Relaxed structures from a DFT study of the gas-phase addition RuO4 + BH3 → RuH(O)3(BH2O)

They can include metastable forms and fragments. Learned potentials proposed many of the starting structures.

A free molecule (4 O and 1 Ru atoms, singlet), relaxed in ωB97X-D3(BJ):
5
pbc="F F F"
Ru 0 0 0
O -0.692 0.767 1.295
O -1.119 -0.157 -1.211
O 1.285 0.891 -0.546
O 0.527 -1.501 0.463

A free molecule (1 B, 3 H, 4 O and 1 Ru atoms, singlet), relaxed in ωB97X-D3(BJ):
9
pbc="F F F"
Ru -0.712 0.155 -1.013
B 0.99 0.03 1.447
H 1.539 0.614 2.342
H 1.053 -1.176 1.349
O 0.302 0.757 0.559
H -0.096 -1.13 -0.322
O -1.262 -1.082 -2.011
O -2.093 0.786 -0.361
O 0.278 1.047 -1.99

An intermediate (1 B, 3 H, 4 O and 1 Ru atoms, singlet), relaxed in ωB97X-D3(BJ):
9
pbc="F F F"
Ru 0.758 -0.765 0.08
O -0.519 -0.063 1.119
O 0.253 -1.66 -1.214
O 2.043 0.212 -0.278
O 1.263 -1.831 1.251
B -0.967 0.894 0.058
H -0.135 0.588 -0.919
H -0.661 2.031 0.311
H -2.035 0.592 -0.408

An intermediate (1 B, 3 H, 4 O and 1 Ru atoms, singlet), relaxed in ωB97X-V:
9
pbc="F F F"
Ru 0.761 -0.761 0.077
O -0.515 -0.058 1.121
O 0.255 -1.67 -1.208
O 2.044 0.213 -0.292
O 1.264 -1.814 1.26
B -0.972 0.893 0.063
H -0.133 0.575 -0.916
H -0.664 2.034 0.301
H -2.04 0.588 -0.406
